Relaxed surfaces of Ni5As4Te2 (P-3m1)

Miller indices refer to the conventional cell with roughly a = 3.7 Å, c = 15.9 Å. A slab's termination, or an adsorbate's site, needn't be the most stable one. Unless it was free, the lattice is the bulk crystal's, which may come from another functional.

A (0001) slab (4 As, 5 Ni and 2 Te atoms), relaxed in r2SCAN:
11
Lattice="3.6561 0 0 -1.828 3.1662 0 0 0 26.9207" pbc="T T F"
Te 1.828 1.055 7.108
Ni 0 0 8.501
As 0 2.111 9.733
Ni 0 0 10.974
As 1.828 1.055 12.244
Ni 0 0 13.46
As 0 2.111 14.676
Ni 0 0 15.946
As 1.828 1.055 17.188
Ni 0 0 18.419
Te 0 2.111 19.813
